Relaxed structures from a DFT study of the Σ3 (11 11 -4)/(1 1 16)[1-10] asymmetric tilt grain boundary in bcc W

They can include metastable forms and reference structures, such as a clean host or a free molecule. Learned potentials proposed many of the starting structures, and made any amorphous part.

One form of the boundary (W148), relaxed in r2SCAN:
148
Lattice="4.4816 0 0 -2.2408 17.9964 -0.0175 0 5.0929 29.6112" pbc="T T T"
W -1.12 8.998 0
W 3.361 0.768 0.203
W 1.12 10.534 0.389
W 1.12 2.3 0.593
W -1.12 12.07 0.793
W 3.361 3.83 0.988
W 1.12 13.606 1.183
W 1.12 5.371 1.389
W -1.12 15.136 1.579
W 3.361 6.907 1.774
W 1.12 16.678 1.975
W 1.12 8.437 2.171
W -1.12 18.209 2.357
W -1.12 9.978 2.565
W 3.361 1.742 2.773
W 1.12 11.508 2.944
W 1.12 3.282 3.153
W -1.12 13.037 3.354
W 3.361 4.793 3.553
W 1.12 14.581 3.73
W 1.12 6.332 3.944
W -1.12 16.09 4.132
W 3.361 7.887 4.309
W 1.12 17.634 4.571
W 1.12 9.393 4.722
W 1.12 1.236 4.878
W -1.12 10.935 5.161
W 3.361 2.705 5.332
W 1.12 12.542 5.449
W 1.12 4.211 5.801
W -1.12 14.005 5.91
W 3.361 5.869 6.014
W 1.12 15.474 6.372
W 1.12 7.309 6.493
W -1.12 17.299 6.546
W 3.361 8.77 6.973
W 1.12 10.623 7.128
W 1.12 1.961 7.629
W 3.361 4.005 7.694
W 1.12 17.702 7.965
W 1.12 13.255 8.223
W -1.12 15.4 8.228
W -1.12 11.015 8.545
W 3.361 6.551 8.814
W 1.12 8.714 8.805
W 1.12 4.278 9.101
W 3.361 2.004 9.296
W -1.12 17.829 9.495
W 1.12 15.583 9.687
W -1.12 13.331 9.862
W 1.12 11.134 10.083
W 3.361 8.888 10.27
W 1.12 6.631 10.435
W 3.361 4.426 10.662
W 1.12 2.195 10.87
W 1.12 17.953 11.089
W -1.12 15.721 11.28
W 1.12 13.49 11.466
W -1.12 11.261 11.66
W 1.12 9.026 11.856
W 3.361 6.79 12.04
W 1.12 4.563 12.234
W 3.361 2.333 12.435
W -1.12 18.092 12.651
W 1.12 15.856 12.843
W -1.12 13.624 13.029
W 1.12 11.395 13.232
W 3.361 9.157 13.422
W 1.12 6.924 13.607
W 3.361 4.697 13.814
W 1.12 2.462 14.02
W 1.12 18.227 14.229
W -1.12 15.997 14.424
W 1.12 13.763 14.616
W 3.361 11.53 14.808
W 1.12 9.297 15
W 3.361 7.064 15.192
W 1.12 4.834 15.387
W 1.12 20.598 15.596
W -1.12 18.364 15.802
W 1.12 16.137 16.009
W -1.12 13.904 16.194
W 1.12 11.666 16.385
W 3.361 9.436 16.587
W 1.12 7.205 16.773
W 3.361 4.969 16.965
W -1.12 20.728 17.182
W 1.12 18.498 17.382
W -1.12 16.271 17.576
W 1.12 14.035 17.76
W 3.361 11.8 17.956
W 1.12 9.57 18.15
W 3.361 7.339 18.336
W 1.12 5.108 18.528
W 1.12 20.865 18.747
W -1.12 18.634 18.955
W 1.12 16.43 19.182
W -1.12 14.173 19.347
W 1.12 11.926 19.533
W 3.361 9.73 19.754
W 1.12 7.478 19.929
W 3.361 5.231 20.121
W -1.12 21.057 20.32
W 1.12 18.782 20.515
W 1.12 14.346 20.812
W -1.12 16.51 20.802
W 3.361 12.046 21.071
W 3.361 7.66 21.388
W 1.12 9.805 21.393
W 1.12 5.358 21.651
W -1.12 19.055 21.922
W 1.12 21.099 21.987
W 1.12 12.438 22.488
W -1.12 14.291 22.644
W 3.361 5.761 23.07
W 1.12 15.751 23.123
W 1.12 7.587 23.244
W -1.12 17.192 23.602
W 3.361 9.055 23.706
W 1.12 18.85 23.815
W 1.12 10.519 24.167
W -1.12 20.355 24.284
W 3.361 12.126 24.455
W 1.12 21.825 24.738
W 1.12 13.668 24.894
W 1.12 5.427 25.045
W -1.12 15.174 25.307
W 3.361 6.971 25.484
W 1.12 16.728 25.672
W 1.12 8.479 25.886
W -1.12 18.268 26.063
W 3.361 10.023 26.263
W 1.12 19.778 26.463
W 1.12 11.552 26.673
W -1.12 21.318 26.843
W 3.361 13.082 27.051
W 3.361 4.851 27.259
W 1.12 14.623 27.445
W 1.12 6.382 27.641
W -1.12 16.154 27.842
W 3.361 7.924 28.037
W 1.12 17.689 28.227
W 1.12 9.455 28.434
W -1.12 19.23 28.628
W 3.361 10.991 28.823
W 1.12 20.761 29.023
W 1.12 12.527 29.227
W -1.12 22.292 29.413

One form of the boundary (W146), relaxed in r2SCAN:
146
Lattice="4.4816 0 0 -2.2408 17.9964 -0.0083 2.2408 -8.4149 29.2306" pbc="T T T"
W 1.12 4.881 0.105
W -1.12 14.649 0.289
W 3.361 6.415 0.501
W 1.12 16.181 0.684
W 1.12 7.95 0.889
W 1.12 -0.278 1.091
W -1.12 9.485 1.28
W 3.361 1.258 1.483
W 1.12 11.026 1.673
W 1.12 2.787 1.884
W -1.12 12.558 2.065
W 3.361 4.328 2.282
W 1.12 14.091 2.458
W 1.12 5.859 2.657
W -1.12 15.624 2.859
W 3.361 7.39 3.068
W 3.361 -0.842 3.246
W 1.12 8.933 3.441
W 1.12 0.69 3.658
W -1.12 10.455 3.843
W 3.361 2.231 4.036
W 1.12 11.984 4.233
W 1.12 3.743 4.437
W -1.12 13.53 4.622
W 3.361 5.289 4.87
W 1.12 15.054 4.997
W 1.12 6.892 5.199
W 1.12 -1.403 5.447
W 3.361 8.366 5.605
W 3.361 0.189 5.774
W 1.12 9.889 6.009
W 1.12 1.656 6.219
W -1.12 11.45 6.375
W 3.361 3.135 6.684
W 1.12 4.952 6.839
W 1.12 12.952 6.798
W -1.12 14.458 7.222
W 3.361 -1.767 7.434
W 1.12 7.714 7.896
W 3.361 9.446 8.044
W 3.361 5.379 8.233
W 3.361 0.909 8.531
W 1.12 3.069 8.53
W 1.12 10.862 8.56
W 1.12 -1.336 8.854
W -1.12 12.295 9.07
W 1.12 14.327 9.135
W 3.361 7.591 9.702
W 1.12 5.496 9.784
W 3.361 3.238 9.987
W 1.12 0.996 10.162
W 3.361 -1.196 10.395
W -1.12 14.585 10.605
W 1.12 12.333 10.845
W 3.361 10.119 10.865
W 1.12 7.858 11.168
W 3.361 5.591 11.385
W 1.12 3.384 11.579
W 3.361 1.155 11.773
W 1.12 -1.063 11.977
W 3.361 -3.288 12.186
W 3.361 12.456 12.342
W 1.12 10.22 12.463
W 3.361 8.006 12.726
W 1.12 5.765 12.935
W 3.361 3.52 13.152
W 1.12 1.294 13.335
W 3.361 -0.927 13.571
W 1.12 -3.168 13.742
W 1.12 12.592 13.921
W 3.361 10.363 14.095
W 1.12 8.136 14.3
W 3.361 5.905 14.504
W 1.12 3.663 14.723
W 3.361 1.432 14.927
W 1.12 -0.795 15.132
W 3.361 -3.024 15.306
W 3.361 12.736 15.485
W 1.12 10.495 15.656
W 3.361 8.274 15.892
W 1.12 6.048 16.074
W 3.361 3.803 16.292
W 1.12 1.562 16.501
W 3.361 -0.652 16.764
W 1.12 -2.888 16.885
W 1.12 12.856 17.041
W 3.361 10.631 17.249
W 1.12 8.413 17.454
W 3.361 6.184 17.648
W 1.12 3.977 17.842
W 3.361 1.71 18.059
W 3.361 -2.765 18.381
W 1.12 -0.551 18.362
W 5.602 -5.016 18.622
W 1.12 10.764 18.832
W 3.361 8.572 19.065
W 1.12 6.33 19.24
W 3.361 4.073 19.443
W 1.12 1.978 19.525
W 3.361 -4.759 20.091
W 5.602 -2.727 20.157
W 3.361 10.904 20.373
W 3.361 -1.294 20.666
W 3.361 6.499 20.697
W 1.12 8.659 20.696
W 1.12 4.189 20.994
W 1.12 0.122 21.183
W 3.361 1.854 21.331
W 1.12 11.335 21.792
W 5.602 -4.89 22.005
W 3.361 -3.384 22.429
W 3.361 4.616 22.388
W 1.12 6.433 22.543
W 5.602 -1.882 22.852
W 3.361 7.912 23.008
W 3.361 -0.321 23.218
W 1.12 9.38 23.453
W 1.12 1.202 23.621
W 3.361 10.971 23.779
W 3.361 2.676 24.028
W 3.361 -5.486 24.229
W 1.12 4.279 24.357
W 5.602 -3.962 24.605
W 3.361 5.825 24.789
W 3.361 -2.416 24.994
W 1.12 7.337 25.191
W 5.602 -0.887 25.384
W 3.361 8.878 25.569
W 3.361 0.635 25.786
W 1.12 10.41 25.981
W 1.12 2.178 26.159
W 5.602 -6.056 26.368
W 3.361 3.709 26.57
W 3.361 -4.523 26.768
W 1.12 5.24 26.945
W 5.602 -2.99 27.162
W 3.361 6.782 27.343
W 3.361 -1.458 27.554
W 1.12 8.31 27.744
W 5.602 0.083 27.947
W 3.361 9.846 28.135
W 3.361 1.618 28.338
W 3.361 -6.613 28.543
W 1.12 3.153 28.725
W 5.602 -5.081 28.938
W 3.361 4.687 29.122

One form of the boundary (W149), relaxed in r2SCAN:
149
Lattice="4.4816 0 0 -2.2408 17.9964 -0.0047 2.2408 2.9091 29.8178" pbc="T T T"
W 2.241 0 0
W 0 9.771 0.194
W 0 1.533 0.4
W 2.241 11.298 0.583
W 2.241 3.073 0.801
W 0 12.836 0.968
W 0 4.609 1.188
W 2.241 14.368 1.373
W 2.241 6.14 1.602
W 0 15.902 1.767
W 0 7.681 1.976
W 2.241 17.43 2.164
W 2.241 9.203 2.37
W 2.241 0.973 2.567
W 0 10.735 2.754
W 0 2.504 2.941
W 2.241 12.28 3.143
W 2.241 4.052 3.392
W 0 13.81 3.534
W 0 5.637 3.754
W 2.241 15.337 3.932
W 2.241 7.125 4.144
W 0 16.881 4.337
W 0 8.648 4.548
W 2.241 18.405 4.717
W 2.241 10.205 4.906
W 2.241 1.925 5.154
W 0 11.703 5.312
W 4.482 3.654 5.379
W 2.241 13.239 5.704
W 0 14.789 6.075
W 0 6.469 6.427
W 2.241 16.294 6.512
W 2.241 8.206 6.587
W 2.241 4.125 6.781
W 0 17.772 6.967
W 4.482 1.762 7.083
W 0 9.626 7.099
W 2.241 11.122 7.57
W 0 12.779 7.775
W 2.241 6.357 8.247
W 4.482 4.267 8.316
W 2.241 14.199 8.255
W 2.241 2.037 8.541
W 0 15.642 8.785
W 2.241 17.759 8.802
W 2.241 8.876 9.405
W 0 10.925 9.465
W 4.482 6.612 9.719
W 2.241 4.364 9.937
W 4.482 2.168 10.125
W 0 17.941 10.299
W 2.241 15.719 10.511
W 0 13.48 10.579
W 2.241 11.211 10.876
W 0 8.935 11.067
W 2.241 6.764 11.283
W 4.482 4.535 11.485
W 2.241 2.289 11.689
W 2.241 18.058 11.881
W 0 15.81 12.026
W 2.241 13.573 12.167
W 0 11.36 12.434
W 2.241 9.13 12.651
W 4.482 6.899 12.867
W 2.241 4.675 13.059
W 4.482 2.439 13.261
W 0 18.189 13.426
W 2.241 15.948 13.616
W 0 13.719 13.797
W 2.241 11.498 14.01
W 4.482 9.269 14.221
W 2.241 7.041 14.463
W 4.482 4.81 14.634
W 2.241 2.57 14.819
W 2.241 18.327 14.999
W 0 16.087 15.185
W 2.241 13.856 15.355
W 0 11.628 15.598
W 2.241 9.399 15.808
W 4.482 7.178 16.021
W 2.241 4.95 16.203
W 4.482 2.709 16.392
W 0 18.458 16.558
W 2.241 16.222 16.759
W 0 13.999 16.952
W 2.241 11.768 17.168
W 4.482 9.537 17.385
W 2.241 7.324 17.652
W 4.482 5.088 17.792
W 2.241 2.84 17.938
W 2.241 18.608 18.129
W 0 16.363 18.333
W 2.241 14.133 18.536
W 4.482 11.963 18.751
W 2.241 9.687 18.943
W 4.482 7.418 19.24
W 2.241 5.179 19.307
W 4.482 2.957 19.52
W 0 18.73 19.693
W 2.241 16.534 19.882
W 0 14.286 20.1
W 4.482 9.973 20.354
W 2.241 12.022 20.414
W 2.241 3.139 21.017
W 4.482 5.256 21.034
W 2.241 18.86 21.277
W 0 16.631 21.503
W 2.241 6.699 21.564
W 2.241 14.54 21.571
W 4.482 8.119 22.044
W 2.241 9.776 22.249
W 4.482 11.272 22.719
W 0 19.135 22.736
W 4.482 3.125 22.851
W 2.241 16.773 23.038
W 2.241 12.691 23.231
W 2.241 4.604 23.306
W 4.482 14.428 23.392
W 4.482 6.108 23.744
W 2.241 7.658 24.115
W 0 17.243 24.44
W 4.482 9.194 24.507
W 2.241 18.973 24.664
W 2.241 10.692 24.913
W 2.241 2.493 25.101
W 4.482 12.25 25.271
W 4.482 4.016 25.481
W 2.241 13.773 25.674
W 2.241 5.56 25.886
W 4.482 15.261 26.064
W 4.482 7.088 26.284
W 2.241 16.845 26.427
W 2.241 8.618 26.676
W 4.482 18.394 26.878
W 4.482 10.163 27.064
W 2.241 19.925 27.252
W 2.241 11.695 27.448
W 2.241 3.468 27.655
W 4.482 13.217 27.843
W 4.482 4.996 28.051
W 2.241 14.758 28.217
W 2.241 6.53 28.446
W 4.482 16.289 28.631
W 4.482 8.062 28.851
W 2.241 17.824 29.018
W 2.241 9.599 29.236
W 4.482 19.365 29.418
W 4.482 11.127 29.625
